Relaxed structures from a DFT study of AlH(Me-amd) adsorbed on Cu(111)

They can include metastable forms and reference structures, such as a clean host or a free molecule. Learned potentials proposed many of the starting structures, and made any amorphous part.

A slab (AlC4Cu64H10N2), relaxed in rev-vdW-DF2 with the first 32 atoms held:
81
Lattice="10.2041 0 0 -5.102 8.837 0 0 0 25" pbc="T T F"
Cu 1.276 0.736 6
Cu 3.826 0.736 6
Cu 6.378 0.736 6
Cu 8.929 0.736 6
Cu 0 2.946 6
Cu 2.551 2.946 6
Cu 5.102 2.946 6
Cu 7.653 2.946 6
Cu -1.276 5.155 6
Cu 1.275 5.155 6
Cu 3.826 5.155 6
Cu 6.378 5.155 6
Cu -2.551 7.364 6
Cu 0 7.364 6
Cu 2.551 7.364 6
Cu 5.102 7.364 6
Cu 0 0 8.083
Cu 2.551 0 8.083
Cu 5.102 0 8.083
Cu 7.653 0 8.083
Cu -1.276 2.209 8.083
Cu 1.275 2.209 8.083
Cu 3.826 2.209 8.083
Cu 6.378 2.209 8.083
Cu -2.551 4.418 8.083
Cu 0 4.418 8.083
Cu 2.551 4.418 8.083
Cu 5.102 4.418 8.083
Cu -3.827 6.628 8.083
Cu -1.276 6.628 8.083
Cu 1.276 6.628 8.083
Cu 3.826 6.628 8.083
Cu -0.036 1.493 10.144
Cu -1.333 3.689 10.144
Cu 1.248 3.71 10.128
Cu 3.795 3.706 10.147
Cu -2.585 5.907 10.145
Cu -0.023 5.916 10.132
Cu 1.246 8.122 10.147
Cu 3.79 8.119 10.149
Cu 2.515 1.493 10.152
Cu 5.069 1.49 10.157
Cu 7.616 1.504 10.179
Cu 6.355 3.693 10.181
Cu 2.512 5.911 10.155
Cu 5.067 5.911 10.151
Cu -3.864 8.119 10.152
Cu -1.31 8.116 10.157
Cu 6.315 0.735 12.214
Cu 8.903 0.744 12.211
Cu 1.233 0.76 12.215
Cu 3.772 0.755 12.224
Cu -0.013 2.98 12.167
Cu 2.508 2.972 12.213
Cu 5.024 2.965 12.211
Cu -1.292 5.202 12.168
Cu 1.235 5.181 12.237
Cu 3.778 5.183 12.217
Cu 6.329 5.202 12.213
Cu -2.595 7.39 12.213
Cu -0.04 7.392 12.215
Cu 2.507 7.386 12.221
Cu 5.059 7.39 12.224
Cu 7.561 2.943 12.334
H 7.415 2.851 13.988
Al -1.272 3.725 14.177
H 0.795 1.295 15.235
H -2.331 6.742 15.222
N -0.118 3.124 15.59
N -1.21 5.033 15.583
H 1.935 2.572 15.701
H -0.65 7.085 15.672
C 0.925 2.168 15.89
C -1.507 6.418 15.873
C -0.231 4.328 16.169
H 1.535 5.347 16.759
H 0.873 1.82 16.936
H -1.825 6.558 16.921
C 0.673 4.85 17.236
H 1.058 4.039 17.864
H 0.164 5.592 17.863

A slab (AlC4Cu64H10N2), relaxed in rev-vdW-DF2 with the first 32 atoms held:
81
Lattice="10.2041 0 0 -5.102 8.837 0 0 0 25" pbc="T T F"
Cu 1.276 0.736 6
Cu 3.826 0.736 6
Cu 6.378 0.736 6
Cu 8.929 0.736 6
Cu 0 2.946 6
Cu 2.551 2.946 6
Cu 5.102 2.946 6
Cu 7.653 2.946 6
Cu -1.276 5.155 6
Cu 1.275 5.155 6
Cu 3.826 5.155 6
Cu 6.378 5.155 6
Cu -2.551 7.364 6
Cu 0 7.364 6
Cu 2.551 7.364 6
Cu 5.102 7.364 6
Cu 0 0 8.083
Cu 2.551 0 8.083
Cu 5.102 0 8.083
Cu 7.653 0 8.083
Cu -1.276 2.209 8.083
Cu 1.275 2.209 8.083
Cu 3.826 2.209 8.083
Cu 6.378 2.209 8.083
Cu -2.551 4.418 8.083
Cu 0 4.418 8.083
Cu 2.551 4.418 8.083
Cu 5.102 4.418 8.083
Cu -3.827 6.628 8.083
Cu -1.276 6.628 8.083
Cu 1.276 6.628 8.083
Cu 3.826 6.628 8.083
Cu 2.516 1.494 10.137
Cu 5.067 1.495 10.146
Cu 1.241 3.701 10.148
Cu 3.789 3.701 10.142
Cu 6.34 3.698 10.145
Cu 2.516 5.91 10.148
Cu 5.064 5.905 10.132
Cu -3.854 8.116 10.109
Cu -0.053 1.486 10.17
Cu 7.632 1.484 10.183
Cu -1.311 3.7 10.158
Cu -2.59 5.913 10.158
Cu -0.035 5.91 10.158
Cu -1.315 8.121 10.159
Cu 1.241 8.121 10.157
Cu 3.787 8.14 10.168
Cu 1.264 0.743 12.174
Cu 3.784 0.763 12.215
Cu 6.302 0.758 12.211
Cu -0.03 2.984 12.209
Cu 2.509 2.968 12.212
Cu 5.047 2.974 12.215
Cu 7.595 2.999 12.211
Cu -1.32 5.186 12.225
Cu 1.235 5.178 12.226
Cu 3.782 5.173 12.208
Cu 6.331 5.173 12.215
Cu -2.599 7.389 12.241
Cu -0.049 7.385 12.225
Cu 2.504 7.371 12.207
Cu 5.087 7.359 12.158
Cu 8.841 0.79 12.353
H 8.729 0.881 14.008
Al 5.102 8.771 14.181
H 3.814 5.834 15.185
H 2.236 2.191 15.272
N 1.18 0.437 15.611
N 5.049 7.454 15.58
H 3.269 0.829 15.742
H 5.446 5.365 15.698
C 2.291 1.309 15.924
C 4.636 6.098 15.865
C -4.135 8.08 16.183
H -2.467 6.917 16.792
H 4.27 5.99 16.9
H 2.258 1.655 16.972
C -3.289 7.486 17.259
H -3.866 6.791 17.881
H -2.843 8.263 17.892

A slab (AlC4Cu64H10N2), relaxed in rev-vdW-DF2 with the first 32 atoms held:
81
Lattice="10.2041 0 0 -5.102 8.837 0 0 0 25" pbc="T T F"
Cu 1.276 0.736 6
Cu 3.826 0.736 6
Cu 6.378 0.736 6
Cu 8.929 0.736 6
Cu 0 2.946 6
Cu 2.551 2.946 6
Cu 5.102 2.946 6
Cu 7.653 2.946 6
Cu -1.276 5.155 6
Cu 1.275 5.155 6
Cu 3.826 5.155 6
Cu 6.378 5.155 6
Cu -2.551 7.364 6
Cu 0 7.364 6
Cu 2.551 7.364 6
Cu 5.102 7.364 6
Cu 0 0 8.083
Cu 2.551 0 8.083
Cu 5.102 0 8.083
Cu 7.653 0 8.083
Cu -1.276 2.209 8.083
Cu 1.275 2.209 8.083
Cu 3.826 2.209 8.083
Cu 6.378 2.209 8.083
Cu -2.551 4.418 8.083
Cu 0 4.418 8.083
Cu 2.551 4.418 8.083
Cu 5.102 4.418 8.083
Cu -3.827 6.628 8.083
Cu -1.276 6.628 8.083
Cu 1.276 6.628 8.083
Cu 3.826 6.628 8.083
Cu 2.513 1.496 10.148
Cu 5.063 1.498 10.124
Cu 7.64 1.48 10.146
Cu -1.313 3.7 10.149
Cu 6.336 3.7 10.128
Cu -0.035 5.909 10.149
Cu 5.062 5.911 10.148
Cu 1.239 8.119 10.143
Cu -0.05 1.487 10.183
Cu 1.24 3.703 10.152
Cu 3.794 3.7 10.157
Cu -2.586 5.908 10.15
Cu 2.514 5.91 10.152
Cu -3.862 8.12 10.155
Cu -1.309 8.121 10.15
Cu 3.789 8.137 10.184
Cu 1.265 0.757 12.21
Cu 3.782 0.76 12.209
Cu 6.296 0.766 12.162
Cu -0.041 2.993 12.212
Cu 2.511 2.972 12.22
Cu 5.06 2.967 12.237
Cu 7.584 2.988 12.179
Cu -1.322 5.181 12.218
Cu 1.228 5.182 12.226
Cu 3.783 5.175 12.22
Cu 6.333 5.177 12.208
Cu -2.583 7.38 12.223
Cu -0.05 7.384 12.214
Cu 2.489 7.376 12.21
Cu 5.077 7.361 12.21
Cu 8.934 0.736 12.348
H 9.077 0.685 14.006
Al 7.518 1.48 14.183
H 0.535 7.717 15.187
H -1.885 4.557 15.27
N 6.401 0.77 15.577
N 7.347 2.755 15.61
H 4.399 0.052 15.676
H 6.617 4.753 15.729
C 7.528 4.157 15.918
C 0.337 8.565 15.858
C 6.419 1.969 16.176
H 4.58 2.854 16.76
H 0.417 8.203 16.898
H -2.367 4.308 16.967
C 5.467 2.405 17.24
H 5.128 1.556 17.845
H 5.917 3.165 17.891

A slab (AlC4Cu64H10N2), relaxed in rev-vdW-DF2 with the first 32 atoms held:
81
Lattice="10.2041 0 0 -5.102 8.837 0 0 0 25" pbc="T T F"
Cu 1.276 0.736 6
Cu 3.826 0.736 6
Cu 6.378 0.736 6
Cu 8.929 0.736 6
Cu 0 2.946 6
Cu 2.551 2.946 6
Cu 5.102 2.946 6
Cu 7.653 2.946 6
Cu -1.276 5.155 6
Cu 1.275 5.155 6
Cu 3.826 5.155 6
Cu 6.378 5.155 6
Cu -2.551 7.364 6
Cu 0 7.364 6
Cu 2.551 7.364 6
Cu 5.102 7.364 6
Cu 0 0 8.083
Cu 2.551 0 8.083
Cu 5.102 0 8.083
Cu 7.653 0 8.083
Cu -1.276 2.209 8.083
Cu 1.275 2.209 8.083
Cu 3.826 2.209 8.083
Cu 6.378 2.209 8.083
Cu -2.551 4.418 8.083
Cu 0 4.418 8.083
Cu 2.551 4.418 8.083
Cu 5.102 4.418 8.083
Cu -3.827 6.628 8.083
Cu -1.276 6.628 8.083
Cu 1.276 6.628 8.083
Cu 3.826 6.628 8.083
Cu 5.066 1.495 10.148
Cu 7.617 1.494 10.131
Cu -1.31 3.7 10.146
Cu 3.792 3.701 10.147
Cu 6.341 3.704 10.147
Cu -2.586 5.911 10.149
Cu 5.064 5.906 10.14
Cu 3.785 8.115 10.113
Cu -0.015 1.488 10.166
Cu 2.503 1.489 10.18
Cu 1.243 3.703 10.157
Cu -0.035 5.909 10.155
Cu 2.517 5.916 10.162
Cu -3.858 8.14 10.167
Cu -1.311 8.12 10.156
Cu 1.245 8.12 10.158
Cu 3.814 0.761 12.21
Cu 6.33 0.765 12.217
Cu 8.848 0.754 12.164
Cu -0.055 2.988 12.21
Cu 2.519 2.999 12.213
Cu 5.065 2.976 12.217
Cu 7.608 2.972 12.205
Cu -1.32 5.178 12.222
Cu 1.231 5.188 12.229
Cu 3.78 5.176 12.219
Cu 6.332 5.18 12.21
Cu -2.587 7.369 12.21
Cu -0.036 7.385 12.224
Cu 2.505 7.393 12.242
Cu 5.026 7.371 12.168
Cu 1.28 0.784 12.339
H 1.427 0.846 13.994
Al 10.085 0.024 14.178
H 8.19 2.602 15.206
H 5.819 5.785 15.247
N 8.969 0.716 15.58
N 4.831 7.576 15.598
H 6.964 1.421 15.702
H 4.117 5.572 15.701
C 8.003 1.75 15.875
C 5.023 6.174 15.897
C 3.9 8.352 16.174
H 2.069 7.458 16.774
H 8.092 2.109 16.915
H 5.33 6.017 16.945
C 2.961 7.905 17.246
H 3.42 7.143 17.887
H 2.628 8.751 17.86

A slab (AlC4Cu64H10N2), relaxed in rev-vdW-DF2 with the first 32 atoms held:
81
Lattice="10.2041 0 0 -5.102 8.837 0 0 0 25" pbc="T T F"
Cu 1.276 0.736 6
Cu 3.826 0.736 6
Cu 6.378 0.736 6
Cu 8.929 0.736 6
Cu 0 2.946 6
Cu 2.551 2.946 6
Cu 5.102 2.946 6
Cu 7.653 2.946 6
Cu -1.276 5.155 6
Cu 1.275 5.155 6
Cu 3.826 5.155 6
Cu 6.378 5.155 6
Cu -2.551 7.364 6
Cu 0 7.364 6
Cu 2.551 7.364 6
Cu 5.102 7.364 6
Cu 0 0 8.083
Cu 2.551 0 8.083
Cu 5.102 0 8.083
Cu 7.653 0 8.083
Cu -1.276 2.209 8.083
Cu 1.275 2.209 8.083
Cu 3.826 2.209 8.083
Cu 6.378 2.209 8.083
Cu -2.551 4.418 8.083
Cu 0 4.418 8.083
Cu 2.551 4.418 8.083
Cu 5.102 4.418 8.083
Cu -3.827 6.628 8.083
Cu -1.276 6.628 8.083
Cu 1.276 6.628 8.083
Cu 3.826 6.628 8.083
Cu -0.032 1.495 10.146
Cu -1.306 3.7 10.143
Cu 3.789 3.7 10.148
Cu 6.344 3.7 10.15
Cu -3.86 8.124 10.148
Cu 1.241 8.12 10.131
Cu 2.521 1.492 10.157
Cu 5.072 1.488 10.155
Cu 7.613 1.489 10.153
Cu 1.242 3.705 10.156
Cu -2.582 5.911 10.153
Cu -0.034 5.915 10.159
Cu 2.513 5.914 10.154
Cu 5.068 5.91 10.15
Cu -1.303 8.118 10.159
Cu 3.785 8.12 10.153
Cu 6.333 0.747 12.238
Cu 1.234 0.762 12.218
Cu 3.785 0.763 12.233
Cu 8.897 0.767 12.2
Cu -0.043 2.971 12.221
Cu 2.51 2.971 12.222
Cu 5.059 2.969 12.201
Cu 7.615 2.971 12.201
Cu -1.319 5.174 12.211
Cu 1.236 5.177 12.229
Cu 3.784 5.178 12.205
Cu 6.336 5.178 12.215
Cu -2.595 7.387 12.208
Cu -0.034 7.391 12.245
Cu 2.494 7.395 12.237
Cu 5.063 7.39 12.199
Al 1.108 8.058 14.439
H 7.274 2.932 15.023
H 4.867 7.179 15.016
H 5.554 2.498 15.096
H 3.644 5.896 15.108
H -0.123 7.328 15.164
N 6.826 0.862 15.264
N 2.846 7.808 15.264
H -0.509 1.491 15.395
C 6.544 2.258 15.509
C 3.925 6.879 15.512
C 7.978 0.266 15.608
C 9.148 0.974 16.205
H 6.527 2.488 16.59
H 4.123 6.759 16.592
H 9.84 0.277 16.691
H 8.827 1.736 16.927
